Relaxed structures from a DFT study of AsH3 adsorbed on θ-TaN(0001), with a full layer of NH in the places of the next N

They can include metastable forms and reference structures, such as a clean host or a free molecule. Learned potentials proposed many of the starting structures, and made any amorphous part.

A slab (AsH15N48Ta48), relaxed in r2SCAN+rVV10 with the first 36 atoms held:
112
Lattice="10.1499 0 0 -5.0749 8.79 0 0 0 28" pbc="T T F"
Ta 0 0 5
Ta 5.075 0 5
Ta 2.537 1.465 5
Ta 7.612 1.465 5
Ta 0 2.93 5
Ta 5.075 2.93 5
Ta -2.537 4.395 5
Ta 2.537 4.395 5
Ta 0 5.86 5
Ta 5.075 5.86 5
Ta -2.537 7.325 5
Ta 2.537 7.325 5
N 3.383 0 6.44
N 8.458 0 6.44
N 0.846 1.465 6.44
N 5.921 1.465 6.44
N -1.692 2.93 6.44
N 3.383 2.93 6.44
N 0.846 4.395 6.44
N 5.921 4.395 6.44
N -1.692 5.86 6.44
N 3.383 5.86 6.44
N -4.229 7.325 6.44
N 0.846 7.325 6.44
Ta 0 0 7.88
Ta 5.075 0 7.88
Ta 2.537 1.465 7.88
Ta 7.612 1.465 7.88
Ta 0 2.93 7.88
Ta 5.075 2.93 7.88
Ta -2.537 4.395 7.88
Ta 2.537 4.395 7.88
Ta 0 5.86 7.88
Ta 5.075 5.86 7.88
Ta -2.537 7.325 7.88
Ta 2.537 7.325 7.88
N 3.383 -0.001 9.313
N 8.458 0 9.313
N 0.845 1.465 9.313
N 5.92 1.464 9.313
N -1.692 2.93 9.313
N 3.383 2.929 9.313
N 0.845 4.394 9.313
N 5.921 4.394 9.313
N -1.692 5.86 9.313
N 3.383 5.859 9.313
N -4.229 7.325 9.313
N 0.846 7.325 9.313
Ta 2.536 1.463 10.77
Ta 7.611 1.464 10.77
Ta -0.001 2.929 10.77
Ta 5.074 2.928 10.77
Ta 2.537 4.393 10.77
Ta 7.611 4.394 10.771
Ta -0.001 5.859 10.77
Ta 5.074 5.859 10.77
Ta -2.538 7.323 10.771
Ta 2.537 7.324 10.77
Ta -0.001 8.788 10.77
Ta 5.074 8.789 10.77
N 8.457 -0.001 12.175
N 0.845 1.465 12.175
N 5.92 1.463 12.175
N 3.382 2.929 12.175
N 8.457 2.93 12.176
N 0.846 4.394 12.174
N 5.92 4.393 12.175
N -1.692 5.859 12.176
N 3.384 5.859 12.175
N 0.846 7.324 12.174
N 5.92 7.325 12.175
N -1.693 8.788 12.176
Ta 10.148 0.001 13.635
Ta 2.536 1.462 13.638
Ta 7.611 1.464 13.638
Ta -0.002 2.93 13.638
Ta 5.073 2.925 13.635
Ta 2.538 4.393 13.638
Ta 7.61 4.394 13.641
Ta 0 5.858 13.634
Ta 5.076 5.858 13.637
Ta -2.54 7.322 13.641
Ta 2.538 7.323 13.638
Ta -0.002 8.786 13.638
N 3.384 0.001 14.874
N 8.459 0.001 14.871
N 0.846 1.467 14.871
N 5.921 1.465 14.871
N -1.691 2.93 14.874
N 3.384 2.931 14.871
N 0.847 4.397 14.871
N 5.917 4.392 14.87
N -1.686 5.861 14.869
N 3.385 5.861 14.872
N 0.847 7.325 14.871
N 5.917 7.329 14.87
H 3.391 0.013 15.886
H 8.463 0.004 15.883
H 0.848 1.472 15.883
H 5.923 1.471 15.883
H -1.684 2.929 15.886
H 3.388 2.94 15.883
H 0.852 4.405 15.882
H 5.888 4.38 15.881
H -1.641 5.867 15.879
H 3.397 5.866 15.884
H 0.852 7.328 15.883
H 5.888 7.353 15.88
H -2.535 4.774 17.735
H -2.544 6.952 17.734
As 6.668 5.859 18.215
H -2.857 5.862 19.601

A slab (AsH15N48Ta48), relaxed in r2SCAN+rVV10 with the first 36 atoms held:
112
Lattice="10.1499 0 0 -5.0749 8.79 0 0 0 28" pbc="T T F"
Ta 0 0 5
Ta 5.075 0 5
Ta 2.537 1.465 5
Ta 7.612 1.465 5
Ta 0 2.93 5
Ta 5.075 2.93 5
Ta -2.537 4.395 5
Ta 2.537 4.395 5
Ta 0 5.86 5
Ta 5.075 5.86 5
Ta -2.537 7.325 5
Ta 2.537 7.325 5
N 3.383 0 6.44
N 8.458 0 6.44
N 0.846 1.465 6.44
N 5.921 1.465 6.44
N -1.692 2.93 6.44
N 3.383 2.93 6.44
N 0.846 4.395 6.44
N 5.921 4.395 6.44
N -1.692 5.86 6.44
N 3.383 5.86 6.44
N -4.229 7.325 6.44
N 0.846 7.325 6.44
Ta 0 0 7.88
Ta 5.075 0 7.88
Ta 2.537 1.465 7.88
Ta 7.612 1.465 7.88
Ta 0 2.93 7.88
Ta 5.075 2.93 7.88
Ta -2.537 4.395 7.88
Ta 2.537 4.395 7.88
Ta 0 5.86 7.88
Ta 5.075 5.86 7.88
Ta -2.537 7.325 7.88
Ta 2.537 7.325 7.88
N 3.383 -0.001 9.313
N 8.458 -0.001 9.313
N 0.845 1.464 9.313
N 5.92 1.465 9.313
N -1.692 2.929 9.313
N 3.383 2.929 9.313
N 0.845 4.394 9.313
N 5.92 4.394 9.313
N -1.692 5.86 9.313
N 3.383 5.86 9.313
N -4.229 7.324 9.313
N 0.845 7.325 9.313
Ta 2.537 1.463 10.77
Ta 7.611 1.464 10.77
Ta -0.001 2.928 10.77
Ta 5.074 2.929 10.771
Ta 2.537 4.394 10.77
Ta 7.612 4.393 10.77
Ta -0.001 5.859 10.77
Ta 5.074 5.858 10.77
Ta -2.538 7.323 10.77
Ta 2.536 7.324 10.77
Ta -0.001 8.789 10.77
Ta 5.074 8.788 10.77
N 0.845 1.463 12.175
N 5.92 1.465 12.176
N -1.692 2.929 12.174
N 3.382 2.929 12.176
N 0.845 4.394 12.175
N 5.92 4.394 12.175
N -1.692 5.859 12.175
N 3.382 5.86 12.175
N 0.845 7.324 12.175
N 5.92 7.323 12.175
N -1.692 8.788 12.175
N 3.383 8.789 12.175
Ta 2.536 1.461 13.635
Ta 7.611 1.463 13.637
Ta 0 2.927 13.638
Ta 5.073 2.929 13.642
Ta 2.536 4.394 13.637
Ta 7.612 4.392 13.635
Ta -0.001 5.858 13.638
Ta 5.073 5.857 13.637
Ta -2.538 7.322 13.638
Ta 2.535 7.324 13.638
Ta -0.002 8.789 13.639
Ta 5.074 8.787 13.638
N 3.383 0.001 14.871
N 8.459 0.001 14.872
N 0.847 1.466 14.871
N 5.923 1.465 14.873
N -1.691 2.931 14.871
N 3.378 2.929 14.869
N 0.846 4.395 14.872
N 5.925 4.399 14.869
N -1.691 5.86 14.871
N 3.383 5.862 14.872
N -4.228 7.325 14.872
N 0.846 7.326 14.872
H 3.382 0.006 15.883
H 8.463 0.009 15.884
H 0.85 1.47 15.883
H 5.938 1.468 15.884
H -1.691 2.942 15.883
H 3.338 2.916 15.879
H 0.845 4.4 15.884
H 5.962 4.419 15.88
H -1.692 5.862 15.883
H 3.389 5.872 15.883
H -4.224 7.327 15.883
H 0.848 7.331 15.884
H 4.653 2.16 17.797
H 3.405 3.938 17.973
As 4.847 3.582 18.288
H 4.487 3.19 19.711

A slab (AsH15N48Ta48), relaxed in rev-vdW-DF2 with the first 36 atoms held:
112
Lattice="10.1844 0 0 -5.0922 8.8199 0 0 0 28.0952" pbc="T T F"
Ta 0 0 5.017
Ta 5.092 0 5.017
Ta 2.546 1.47 5.017
Ta 7.638 1.47 5.017
Ta 0 2.94 5.017
Ta 5.092 2.94 5.017
Ta -2.546 4.41 5.017
Ta 2.546 4.41 5.017
Ta 0 5.88 5.017
Ta 5.092 5.88 5.017
Ta -2.546 7.35 5.017
Ta 2.546 7.35 5.017
N 3.394 0 6.462
N 8.487 0 6.462
N 0.849 1.47 6.462
N 5.941 1.47 6.462
N -1.698 2.94 6.462
N 3.395 2.94 6.462
N 0.849 4.41 6.462
N 5.941 4.41 6.462
N -1.698 5.88 6.462
N 3.394 5.88 6.462
N -4.243 7.35 6.462
N 0.849 7.35 6.462
Ta 0 0 7.907
Ta 5.092 0 7.907
Ta 2.546 1.47 7.907
Ta 7.638 1.47 7.907
Ta 0 2.94 7.907
Ta 5.092 2.94 7.907
Ta -2.546 4.41 7.907
Ta 2.546 4.41 7.907
Ta 0 5.88 7.907
Ta 5.092 5.88 7.907
Ta -2.546 7.35 7.907
Ta 2.546 7.35 7.907
N 3.395 0 9.345
N 8.487 0 9.345
N 0.848 1.47 9.345
N 5.941 1.47 9.345
N -1.698 2.94 9.345
N 3.395 2.94 9.345
N 0.848 4.41 9.345
N 5.941 4.41 9.345
N -1.698 5.88 9.345
N 3.395 5.88 9.345
N -4.244 7.35 9.345
N 0.848 7.35 9.345
Ta 10.184 -0.001 10.806
Ta 2.545 1.469 10.806
Ta 7.638 1.469 10.806
Ta -0.001 2.939 10.807
Ta 5.092 2.939 10.806
Ta -2.546 4.409 10.807
Ta 2.546 4.409 10.806
Ta -0.001 5.879 10.806
Ta 5.092 5.879 10.806
Ta -2.547 7.349 10.806
Ta 2.546 7.349 10.806
Ta -0.001 8.819 10.806
N 3.394 0 12.215
N 0.848 1.471 12.216
N 5.94 1.469 12.215
N -1.698 2.94 12.216
N 3.395 2.94 12.215
N 0.849 4.41 12.216
N 5.942 4.41 12.216
N -1.698 5.88 12.216
N 3.395 5.88 12.215
N 0.848 7.349 12.216
N -4.244 7.35 12.215
N 3.394 8.819 12.215
Ta 10.183 0 13.683
Ta 2.545 1.47 13.683
Ta 7.637 1.468 13.679
Ta -0.001 2.94 13.685
Ta 5.093 2.939 13.683
Ta -2.546 4.409 13.685
Ta 2.547 4.408 13.68
Ta -0.001 5.878 13.681
Ta 5.092 5.879 13.683
Ta 2.545 7.348 13.683
Ta -2.548 7.35 13.68
Ta -0.001 8.818 13.683
N 3.395 0.001 14.922
N 8.487 0.001 14.922
N 0.849 1.47 14.924
N 5.942 1.47 14.922
N 3.396 2.941 14.922
N 8.485 2.937 14.92
N 0.853 4.413 14.92
N 5.941 4.411 14.924
N -1.697 5.885 14.92
N 3.395 5.881 14.922
N -4.243 7.352 14.922
N 0.849 7.35 14.923
H 3.399 0.005 15.944
H 8.487 0.006 15.943
H 0.854 1.472 15.946
H 5.946 1.473 15.943
H 3.399 2.947 15.944
H 8.468 2.907 15.94
H 0.883 4.434 15.941
H 5.939 4.415 15.946
H -1.693 5.922 15.941
H 3.397 5.886 15.944
H 0.849 7.35 15.944
H -4.24 7.357 15.944
H -0.343 3.095 17.904
H -2.246 4.186 17.913
As -0.802 4.495 18.334
H -1.072 4.012 19.767

A slab (AsH15N48Ta48), relaxed in vdW-DF2 with the first 36 atoms held:
112
Lattice="10.427 0 0 -5.2135 9.03 0 0 0 28.7644" pbc="T T F"
Ta 0 0 5.136
Ta 5.214 0 5.136
Ta 2.606 1.505 5.136
Ta 7.82 1.505 5.136
Ta 0 3.01 5.136
Ta 5.214 3.01 5.136
Ta -2.606 4.515 5.136
Ta 2.606 4.515 5.136
Ta 0 6.02 5.136
Ta 5.213 6.02 5.136
Ta -2.606 7.525 5.136
Ta 2.606 7.525 5.136
N 3.475 0 6.616
N 8.689 0 6.616
N 0.869 1.505 6.616
N 6.083 1.505 6.616
N -1.738 3.01 6.616
N 3.475 3.01 6.616
N 0.869 4.515 6.616
N 6.083 4.515 6.616
N -1.738 6.02 6.616
N 3.475 6.02 6.616
N -4.345 7.525 6.616
N 0.869 7.525 6.616
Ta 0 0 8.095
Ta 5.214 0 8.095
Ta 2.606 1.505 8.095
Ta 7.82 1.505 8.095
Ta 0 3.01 8.095
Ta 5.214 3.01 8.095
Ta -2.606 4.515 8.095
Ta 2.606 4.515 8.095
Ta 0 6.02 8.095
Ta 5.213 6.02 8.095
Ta -2.606 7.525 8.095
Ta 2.606 7.525 8.095
N 3.475 0 9.566
N 8.689 -0.001 9.566
N 0.868 1.505 9.566
N 6.082 1.504 9.566
N -1.738 3.01 9.566
N 3.475 3.009 9.566
N 0.869 4.514 9.566
N 6.082 4.514 9.566
N -1.738 6.019 9.566
N 3.475 6.019 9.566
N -4.345 7.525 9.566
N 0.869 7.524 9.566
Ta 10.426 -0.001 11.065
Ta 2.606 1.504 11.065
Ta 7.82 1.504 11.064
Ta -0.001 3.009 11.065
Ta 5.213 3.009 11.065
Ta -2.607 4.514 11.065
Ta 2.606 4.514 11.065
Ta -0.001 6.019 11.065
Ta 5.213 6.019 11.065
Ta -2.608 7.524 11.065
Ta 2.606 7.524 11.065
Ta -0.001 9.029 11.065
N 3.475 0 12.506
N 0.868 1.505 12.507
N 6.082 1.504 12.506
N 3.476 3.009 12.507
N 8.688 3.009 12.507
N 0.869 4.514 12.506
N 6.083 4.514 12.507
N -1.739 6.02 12.506
N 3.476 6.019 12.506
N 0.868 7.524 12.507
N 6.081 7.525 12.507
N 3.475 9.029 12.506
Ta 10.425 0 14.011
Ta 2.605 1.504 14.011
Ta 7.819 1.502 14.007
Ta -0.001 3.01 14.013
Ta 5.214 3.009 14.011
Ta -2.606 4.514 14.013
Ta 2.608 4.513 14.008
Ta -0.001 6.018 14.01
Ta 5.214 6.018 14.011
Ta -2.609 7.525 14.008
Ta 2.605 7.523 14.011
Ta -0.001 9.028 14.011
N 3.476 0.001 15.26
N 8.689 0.001 15.259
N 0.869 1.506 15.263
N 6.083 1.505 15.259
N 3.477 3.011 15.26
N 8.687 3.006 15.258
N 0.874 4.517 15.259
N 6.083 4.515 15.263
N -1.738 6.025 15.259
N 3.476 6.02 15.26
N -4.344 7.526 15.26
N 0.869 7.525 15.261
H 3.478 0.003 16.277
H 8.688 0.005 16.277
H 0.871 1.507 16.28
H 6.087 1.507 16.277
H 3.479 3.015 16.277
H 8.67 2.977 16.272
H 0.901 4.532 16.275
H 6.083 4.518 16.28
H 3.477 6.024 16.277
H -1.739 6.056 16.275
H -4.342 7.531 16.277
H 0.869 7.525 16.278
H -0.373 3.161 18.32
H -2.283 4.27 18.319
As -0.834 4.567 18.751
H -1.111 4.088 20.19
